Relaxed structures from a DFT study of the reaction NH3(g) → NH2* + H* (dissociative adsorption) at the two atoms of one dimer (bare Ge and bare Ge) on otherwise H-covered Si(001)-2×1

They can include metastable forms and reference structures, such as a clean host or a free molecule. Learned potentials proposed many of the starting structures, and made any amorphous part.

A slab (Ge2H49NSi110), relaxed in r2SCAN+rVV10 with the first 64 atoms held:
162
Lattice="15.3748 0 0 0 15.3748 0 0 0 25" pbc="T T F"
H 1.922 0.789 6
H 5.766 0.789 6
H 9.609 0.789 6
H 13.453 0.789 6
H 1.922 3.055 6
H 5.766 3.055 6
H 9.609 3.055 6
H 13.453 3.055 6
H 1.922 4.633 6
H 5.766 4.633 6
H 9.609 4.633 6
H 13.453 4.633 6
H 1.922 6.899 6
H 5.766 6.899 6
H 9.609 6.899 6
H 13.453 6.899 6
H 1.922 8.476 6
H 5.766 8.476 6
H 9.609 8.476 6
H 13.453 8.476 6
H 1.922 10.742 6
H 5.766 10.742 6
H 9.609 10.742 6
H 13.453 10.742 6
H 1.922 12.32 6
H 5.766 12.32 6
H 9.609 12.32 6
H 13.453 12.32 6
H 1.922 14.586 6
H 5.766 14.586 6
H 9.609 14.586 6
H 13.453 14.586 6
Si 1.922 1.922 6.968
Si 5.766 1.922 6.968
Si 9.609 1.922 6.968
Si 13.453 1.922 6.968
Si 1.922 5.766 6.968
Si 5.766 5.766 6.968
Si 9.609 5.766 6.968
Si 13.453 5.766 6.968
Si 1.922 9.609 6.968
Si 5.766 9.609 6.968
Si 9.609 9.609 6.968
Si 13.453 9.609 6.968
Si 1.922 13.453 6.968
Si 5.766 13.453 6.968
Si 9.609 13.453 6.968
Si 13.453 13.453 6.968
Si 0 1.922 8.327
Si 3.844 1.922 8.327
Si 7.687 1.922 8.327
Si 11.531 1.922 8.327
Si 0 5.766 8.327
Si 3.844 5.766 8.327
Si 7.687 5.766 8.327
Si 11.531 5.766 8.327
Si 0 9.609 8.327
Si 3.844 9.609 8.327
Si 7.687 9.609 8.327
Si 11.531 9.609 8.327
Si 0 13.453 8.327
Si 3.844 13.453 8.327
Si 7.687 13.453 8.327
Si 11.531 13.453 8.327
Si 3.877 0 9.685
Si 7.656 0 9.684
Si 11.565 0 9.684
Si 15.342 0 9.683
Si 3.873 3.842 9.681
Si 7.66 3.844 9.684
Si 11.566 3.843 9.684
Si 15.337 3.844 9.685
Si 3.874 7.687 9.683
Si 7.661 7.687 9.684
Si 11.566 7.687 9.687
Si 15.335 7.687 9.685
Si 3.873 11.532 9.681
Si 7.659 11.531 9.684
Si 11.566 11.531 9.685
Si 15.337 11.531 9.685
Si 1.922 0 10.958
Si 9.61 0 10.958
Si 1.919 3.843 10.956
Si 9.614 3.847 10.961
Si 1.919 7.687 10.955
Si 9.611 7.688 10.965
Si 1.919 11.531 10.956
Si 9.613 11.527 10.962
Si 5.768 0 11.126
Si 13.455 0 11.124
Si 5.764 3.836 11.115
Si 13.451 3.852 11.133
Si 5.768 7.688 11.117
Si 13.453 7.687 11.136
Si 5.764 11.539 11.115
Si 13.451 11.523 11.133
Si 1.921 1.922 12.274
Si 9.615 1.922 12.273
Si 1.914 5.766 12.272
Si 9.649 5.766 12.283
Si 1.914 9.609 12.272
Si 9.648 9.608 12.285
Si 1.921 13.453 12.274
Si 9.615 13.452 12.273
Si 5.768 1.922 12.528
Si 13.452 1.922 12.524
Si 5.758 5.76 12.507
Si 13.428 5.769 12.545
Si 5.758 9.615 12.508
Si 13.428 9.606 12.545
Si 5.768 13.453 12.528
Si 13.452 13.452 12.524
Si 7.793 5.718 13.727
Si 7.791 9.657 13.731
Si 0.108 1.922 13.766
Si 3.735 1.92 13.765
Si 7.8 1.917 13.767
Si 11.425 1.925 13.768
Si 0.101 5.767 13.765
Si 3.734 5.76 13.756
Si 11.419 5.845 13.823
Si 11.419 9.53 13.824
Si 0.101 9.607 13.765
Si 3.734 9.615 13.756
Si 11.425 13.45 13.768
Si 0.107 13.452 13.766
Si 3.736 13.454 13.765
Si 7.8 13.459 13.767
Ge 8.596 7.687 14.829
Si 0.717 0 14.985
Si 3.125 0 14.986
Si 8.414 0 14.988
Si 10.822 0 14.984
Si 0.715 3.846 14.984
Si 3.123 3.842 14.982
Si 8.436 3.833 14.977
Si 10.846 3.865 14.969
Si 0.718 7.687 14.987
Si 3.129 7.687 14.968
Si 0.715 11.528 14.984
Si 3.123 11.532 14.982
Si 8.435 11.543 14.978
Si 10.845 11.51 14.97
Ge 11.061 7.687 15.422
H 0.185 0 16.381
H 3.662 0 16.38
H 7.875 0 16.382
H 11.352 0 16.381
H 0.188 3.844 16.382
H 11.344 3.833 16.379
H 3.664 3.85 16.375
H 7.885 3.862 16.37
H 0.203 7.687 16.388
H 3.69 7.688 16.36
H 0.188 11.531 16.382
H 3.664 11.525 16.376
H 7.884 11.517 16.372
H 11.344 11.543 16.379
H 6.546 7.702 16.527
N 7.552 7.671 16.674
H 7.777 6.826 17.19
H 7.821 8.473 17.237

A slab (Ge2H49NSi110), relaxed in r2SCAN+rVV10 with the first 64 atoms held:
162
Lattice="15.3748 0 0 0 15.3748 0 0 0 25" pbc="T T F"
H 1.922 0.789 6
H 5.766 0.789 6
H 9.609 0.789 6
H 13.453 0.789 6
H 1.922 3.055 6
H 5.766 3.055 6
H 9.609 3.055 6
H 13.453 3.055 6
H 1.922 4.633 6
H 5.766 4.633 6
H 9.609 4.633 6
H 13.453 4.633 6
H 1.922 6.899 6
H 5.766 6.899 6
H 9.609 6.899 6
H 13.453 6.899 6
H 1.922 8.476 6
H 5.766 8.476 6
H 9.609 8.476 6
H 13.453 8.476 6
H 1.922 10.742 6
H 5.766 10.742 6
H 9.609 10.742 6
H 13.453 10.742 6
H 1.922 12.32 6
H 5.766 12.32 6
H 9.609 12.32 6
H 13.453 12.32 6
H 1.922 14.586 6
H 5.766 14.586 6
H 9.609 14.586 6
H 13.453 14.586 6
Si 1.922 1.922 6.968
Si 5.766 1.922 6.968
Si 9.609 1.922 6.968
Si 13.453 1.922 6.968
Si 1.922 5.766 6.968
Si 5.766 5.766 6.968
Si 9.609 5.766 6.968
Si 13.453 5.766 6.968
Si 1.922 9.609 6.968
Si 5.766 9.609 6.968
Si 9.609 9.609 6.968
Si 13.453 9.609 6.968
Si 1.922 13.453 6.968
Si 5.766 13.453 6.968
Si 9.609 13.453 6.968
Si 13.453 13.453 6.968
Si 0 1.922 8.327
Si 3.844 1.922 8.327
Si 7.687 1.922 8.327
Si 11.531 1.922 8.327
Si 0 5.766 8.327
Si 3.844 5.766 8.327
Si 7.687 5.766 8.327
Si 11.531 5.766 8.327
Si 0 9.609 8.327
Si 3.844 9.609 8.327
Si 7.687 9.609 8.327
Si 11.531 9.609 8.327
Si 0 13.453 8.327
Si 3.844 13.453 8.327
Si 7.687 13.453 8.327
Si 11.531 13.453 8.327
Si 3.877 0 9.685
Si 7.656 0 9.684
Si 11.565 0 9.684
Si 15.342 0 9.683
Si 3.873 3.842 9.681
Si 7.659 3.844 9.684
Si 11.565 3.843 9.684
Si 15.337 3.844 9.685
Si 3.875 7.687 9.683
Si 7.661 7.687 9.684
Si 11.566 7.687 9.687
Si 15.336 7.687 9.685
Si 3.873 11.532 9.681
Si 7.659 11.531 9.684
Si 11.566 11.531 9.684
Si 15.337 11.531 9.685
Si 1.922 0 10.957
Si 9.61 0 10.959
Si 1.919 3.843 10.956
Si 9.613 3.847 10.962
Si 1.919 7.687 10.955
Si 9.611 7.687 10.965
Si 1.919 11.531 10.956
Si 9.613 11.528 10.961
Si 5.767 0 11.126
Si 13.454 0 11.125
Si 5.764 3.837 11.116
Si 13.451 3.851 11.132
Si 5.768 7.687 11.117
Si 13.453 7.687 11.135
Si 5.764 11.538 11.116
Si 13.451 11.524 11.132
Si 1.921 1.922 12.273
Si 9.615 1.922 12.273
Si 1.915 5.766 12.272
Si 9.648 5.767 12.285
Si 1.915 9.609 12.272
Si 9.65 9.608 12.284
Si 1.921 13.453 12.273
Si 9.614 13.452 12.273
Si 5.767 1.922 12.528
Si 13.452 1.922 12.524
Si 5.758 5.76 12.51
Si 13.429 5.767 12.543
Si 5.758 9.614 12.509
Si 13.43 9.607 12.542
Si 5.767 13.453 12.527
Si 13.452 13.452 12.524
Si 7.792 5.719 13.732
Si 7.793 9.655 13.729
Si 0.108 1.922 13.766
Si 3.735 1.92 13.765
Si 7.8 1.916 13.767
Si 11.425 1.925 13.768
Si 0.101 5.767 13.764
Si 3.734 5.761 13.758
Si 11.421 5.843 13.822
Si 11.423 9.532 13.821
Si 0.101 9.608 13.764
Si 3.734 9.613 13.758
Si 11.425 13.45 13.769
Si 0.107 13.452 13.766
Si 3.735 13.454 13.765
Si 7.8 13.458 13.767
Ge 8.6 7.688 14.829
Si 0.717 0 14.985
Si 3.125 0 14.986
Si 8.414 0 14.988
Si 10.822 0 14.984
Si 0.715 3.846 14.983
Si 3.123 3.843 14.981
Si 8.435 3.832 14.979
Si 10.845 3.865 14.97
Si 0.717 7.687 14.985
Si 3.127 7.687 14.971
Si 0.715 11.528 14.984
Si 3.123 11.532 14.982
Si 8.436 11.541 14.977
Si 10.846 11.51 14.97
Ge 11.063 7.688 15.41
H 0.185 0 16.381
H 3.662 0 16.38
H 7.875 0 16.381
H 11.351 0 16.381
H 0.188 3.844 16.381
H 3.664 3.85 16.375
H 11.344 3.832 16.379
H 7.883 3.857 16.371
H 0.198 7.687 16.386
H 3.68 7.687 16.365
H 0.187 11.53 16.381
H 3.664 11.526 16.376
H 7.883 11.511 16.37
H 11.344 11.543 16.379
N 7.636 7.7 16.724
H 6.981 6.929 16.816
H 7.135 8.571 16.871
H 8.35 7.61 17.441
